Relaxed structures: I-42m Cu2CdSiTe4(001) on P63/mmc MoTe2(0001)

3 cells of Cu2CdSiTe4(001) on 10 of MoTe2(0001), with [010] along [1-100]; the film is strained by +0.4% and −3.4% in the plane and +2.1% along its normal. The learned potential PET-MAD placed the film on the substrate, for up to three pairs of terminations. DFT then relaxed up to 6 Å on each side of the interface, with the rest of the substrate held and the rest of the film rigid, and the same atoms of each slab alone.

The interface (12 Cd, 24 Cu, 40 Mo, 12 Si and 128 Te atoms), relaxed in r2SCAN+rVV10:
216
Lattice="0 6.1415 0 -17.7291 0 0 0 0 64" pbc="T T F"
Te -15.961 1.024 7.238
Te -12.415 1.024 7.238
Te -8.87 1.024 7.238
Te -5.324 1.024 7.238
Te -1.778 1.024 7.238
Te -14.188 4.094 7.238
Te -10.642 4.094 7.238
Te -7.097 4.094 7.238
Te -3.551 4.094 7.238
Te -0.005 4.094 7.238
Mo -14.19 2.048 9.027
Mo -10.644 2.048 9.027
Mo -7.099 2.048 9.027
Mo -3.553 2.048 9.027
Mo -0.007 2.048 9.027
Mo -15.963 5.119 9.027
Mo -12.417 5.119 9.027
Mo -8.871 5.119 9.027
Mo -5.326 5.119 9.027
Mo -1.78 5.119 9.027
Te -15.962 1.024 10.821
Te -12.416 1.024 10.821
Te -8.87 1.024 10.821
Te -5.325 1.024 10.821
Te -1.779 1.024 10.821
Te -14.189 4.094 10.821
Te -10.643 4.094 10.821
Te -7.098 4.094 10.821
Te -3.552 4.094 10.821
Te -0.006 4.094 10.821
Te -14.183 2.047 14.299
Te -10.637 2.047 14.299
Te -7.092 2.047 14.299
Te -3.546 2.047 14.299
Te 0 2.047 14.299
Te -15.956 5.118 14.299
Te -12.41 5.118 14.299
Te -8.865 5.118 14.299
Te -5.319 5.118 14.299
Te -1.773 5.118 14.299
Mo -15.956 1.024 16.094
Mo -12.41 1.024 16.094
Mo -8.865 1.024 16.094
Mo -5.319 1.024 16.094
Mo -1.773 1.024 16.094
Mo -14.183 4.094 16.094
Mo -10.637 4.094 16.094
Mo -7.092 4.094 16.094
Mo -3.546 4.094 16.094
Mo 0 4.094 16.094
Te -14.183 2.047 17.89
Te -10.637 2.047 17.89
Te -7.092 2.047 17.89
Te -3.546 2.047 17.89
Te 0 2.047 17.89
Te -15.956 5.118 17.89
Te -12.41 5.118 17.89
Te -8.865 5.118 17.89
Te -5.319 5.118 17.89
Te -1.773 5.118 17.89
Te -15.956 1.024 21.419
Te -12.41 1.024 21.419
Te -8.865 1.024 21.419
Te -5.319 1.024 21.419
Te -1.773 1.024 21.419
Te -14.183 4.094 21.419
Te -10.637 4.094 21.419
Te -7.092 4.094 21.419
Te -3.546 4.094 21.419
Te 0 4.094 21.419
Mo -14.183 2.047 23.214
Mo -10.637 2.047 23.214
Mo -7.092 2.047 23.214
Mo -3.546 2.047 23.214
Mo 0 2.047 23.214
Mo -15.956 5.118 23.214
Mo -12.41 5.118 23.214
Mo -8.865 5.118 23.214
Mo -5.319 5.118 23.214
Mo -1.773 5.118 23.214
Te -15.956 1.024 25.009
Te -12.41 1.024 25.009
Te -8.865 1.024 25.009
Te -5.319 1.024 25.009
Te -1.773 1.024 25.009
Te -14.183 4.094 25.009
Te -10.637 4.094 25.009
Te -7.092 4.094 25.009
Te -3.546 4.094 25.009
Te 0 4.094 25.009
Te -17.716 2.034 28.505
Te -14.194 2.011 28.485
Te -10.637 2.027 28.46
Te -7.078 2.023 28.47
Te -3.534 2.039 28.482
Te -15.958 5.076 28.517
Te -12.418 5.086 28.466
Te -8.852 5.094 28.475
Te -5.309 5.093 28.477
Te -1.755 5.101 28.508
Mo -15.951 0.983 30.298
Mo -12.405 0.99 30.256
Mo -8.863 1.01 30.257
Mo -5.308 0.995 30.267
Mo -1.767 1.02 30.282
Mo -17.727 4.065 30.32
Mo -14.162 4.052 30.287
Mo -10.641 4.077 30.251
Mo -7.078 4.062 30.272
Mo -3.546 4.088 30.282
Te -10.641 2.043 32.034
Te -8.862 5.099 32.04
Te -17.723 2.009 32.09
Te -14.166 1.994 32.064
Te -7.083 2.002 32.051
Te -3.547 2.046 32.055
Te -15.912 5.058 32.103
Te -12.39 5.1 32.072
Te -5.326 5.092 32.082
Te -1.799 5.138 32.095
Cu -15.008 5.057 34.694
Cu -8.876 5.118 34.669
Cu -2.79 5.189 34.731
Te -4.424 0.747 35.471
Te -10.343 0.788 35.517
Te -16.28 0.869 35.489
Te -1.5 3.231 35.472
Te -7.407 3.315 35.533
Te -13.362 3.366 35.459
Cd -0.017 5.112 36.998
Si -2.982 2.024 37.141
Si -14.782 2.074 37.14
Cd -11.844 5.118 37.06
Cd -5.917 5.125 37.079
Si -8.88 2.05 37.165
Te -13.422 0.633 38.721
Te -7.504 0.623 38.739
Te -1.588 0.601 38.711
Te -16.174 3.493 38.714
Te -10.264 3.479 38.732
Te -4.337 3.463 38.726
Cu -11.836 2.049 40.128
Cu -5.926 2.049 40.128
Cu -0.016 2.049 40.128
Cu -14.792 5.119 40.092
Cu -8.882 5.119 40.092
Cu -2.972 5.119 40.092
Te -16.381 0.386 41.504
Te -10.471 0.386 41.504
Te -4.561 0.386 41.504
Te -13.202 3.711 41.504
Te -7.292 3.711 41.504
Te -1.382 3.711 41.504
Cd -14.795 2.052 43.123
Cd -8.885 2.052 43.123
Cd -2.975 2.052 43.123
Si -11.838 5.12 43.119
Si -5.928 5.12 43.119
Si -0.018 5.12 43.119
Te -13.203 0.386 44.733
Te -7.293 0.386 44.733
Te -1.383 0.386 44.733
Te -16.384 3.715 44.739
Te -10.474 3.715 44.739
Te -4.564 3.715 44.739
Cu -11.837 2.048 46.112
Cu -5.927 2.048 46.112
Cu -0.018 2.048 46.112
Cu -14.791 5.12 46.148
Cu -8.881 5.12 46.148
Cu -2.971 5.12 46.148
Te -16.157 0.641 47.523
Te -10.247 0.641 47.523
Te -4.337 0.641 47.523
Te -13.426 3.457 47.524
Te -7.516 3.457 47.524
Te -1.607 3.457 47.524
Si -14.793 2.049 49.139
Si -8.883 2.049 49.139
Si -2.973 2.049 49.139
Cd -11.84 5.123 49.143
Cd -5.93 5.123 49.143
Cd -0.02 5.123 49.143
Te -13.429 0.644 50.759
Te -7.519 0.644 50.759
Te -1.609 0.644 50.759
Te -16.158 3.457 50.753
Te -10.248 3.457 50.753
Te -4.338 3.457 50.753
Cu -14.792 5.119 52.132
Cu -8.882 5.119 52.132
Cu -2.972 5.119 52.132
Cu -11.836 2.049 52.167
Cu -5.926 2.049 52.167
Cu -0.016 2.049 52.167
Te -16.378 0.411 53.536
Te -10.468 0.411 53.536
Te -4.558 0.411 53.536
Te -13.209 3.688 53.537
Te -7.299 3.688 53.537
Te -1.39 3.688 53.537
Si -11.84 5.122 55.127
Si -5.931 5.122 55.127
Si -0.021 5.122 55.127
Cd -14.801 2.052 55.243
Cd -8.892 2.052 55.243
Cd -2.982 2.052 55.243
Te -13.327 0.173 56.796
Te -7.417 0.173 56.796
Te -1.508 0.173 56.796
Cu -11.841 2.069 56.752
Cu -5.931 2.069 56.752
Cu -0.021 2.069 56.752
Te -16.244 3.952 56.797
Te -10.335 3.952 56.797
Te -4.425 3.952 56.797

The strained slab of I-42m Cu2CdSiTe4(001) alone (12 Cd, 24 Cu, 12 Si and 48 Te atoms), relaxed in r2SCAN+rVV10:
96
Lattice="0 6.1415 0 -17.7291 0 0 0 0 34.56" pbc="T T F"
Te -16.293 0.852 6.605
Te -10.384 0.852 6.604
Te -4.474 0.851 6.605
Te -13.295 3.237 6.603
Te -7.385 3.237 6.603
Te -1.476 3.237 6.603
Cu -14.803 5.108 6.633
Cu -8.893 5.109 6.631
Cu -2.983 5.108 6.632
Cd -11.835 5.111 8.179
Cd -5.925 5.111 8.179
Cd -0.015 5.111 8.179
Si -14.79 2.041 8.283
Si -8.88 2.041 8.282
Si -2.971 2.04 8.283
Te -13.419 0.607 9.873
Te -7.509 0.607 9.873
Te -1.6 0.607 9.873
Te -16.159 3.475 9.873
Te -10.25 3.475 9.873
Te -4.34 3.475 9.873
Cu -14.79 5.111 11.241
Cu -8.88 5.111 11.241
Cu -2.97 5.111 11.241
Cu -11.834 2.041 11.277
Cu -5.924 2.041 11.277
Cu -0.014 2.041 11.277
Te -16.378 0.378 12.652
Te -10.469 0.378 12.652
Te -4.559 0.378 12.652
Te -13.2 3.704 12.652
Te -7.29 3.704 12.652
Te -1.38 3.704 12.652
Cd -14.792 2.045 14.272
Cd -8.883 2.045 14.272
Cd -2.973 2.045 14.272
Si -11.835 5.113 14.267
Si -5.926 5.113 14.267
Si -0.016 5.113 14.267
Te -13.201 0.378 15.882
Te -7.291 0.378 15.882
Te -1.381 0.378 15.882
Te -16.381 3.707 15.888
Te -10.472 3.707 15.888
Te -4.562 3.707 15.888
Cu -11.835 2.041 17.261
Cu -5.925 2.041 17.261
Cu -0.015 2.041 17.261
Cu -14.789 5.112 17.296
Cu -8.879 5.112 17.296
Cu -2.969 5.112 17.296
Te -16.154 0.633 18.672
Te -10.245 0.633 18.672
Te -4.335 0.633 18.672
Te -13.424 3.449 18.672
Te -7.514 3.449 18.672
Te -1.604 3.449 18.672
Si -14.79 2.042 20.287
Si -8.881 2.042 20.287
Si -2.971 2.042 20.287
Cd -11.838 5.116 20.292
Cd -5.928 5.116 20.292
Cd -0.018 5.116 20.292
Te -13.427 0.636 21.908
Te -7.517 0.636 21.908
Te -1.607 0.636 21.908
Te -16.155 3.449 21.901
Te -10.246 3.449 21.901
Te -4.336 3.449 21.901
Cu -11.834 2.041 23.316
Cu -5.924 2.041 23.316
Cu -0.014 2.041 23.316
Cu -14.79 5.111 23.28
Cu -8.88 5.111 23.28
Cu -2.97 5.111 23.28
Te -16.376 0.403 24.685
Te -10.466 0.403 24.685
Te -4.556 0.403 24.685
Te -13.207 3.68 24.685
Te -7.297 3.68 24.685
Te -1.387 3.68 24.685
Si -11.838 5.114 26.276
Si -5.928 5.114 26.276
Si -0.019 5.114 26.276
Cd -14.799 2.045 26.391
Cd -8.889 2.045 26.391
Cd -2.98 2.045 26.391
Te -13.325 0.166 27.945
Te -7.415 0.166 27.945
Te -1.505 0.166 27.945
Cu -11.838 2.061 27.901
Cu -5.929 2.061 27.901
Cu -0.019 2.061 27.901
Te -16.242 3.945 27.946
Te -10.332 3.945 27.946
Te -4.423 3.945 27.946
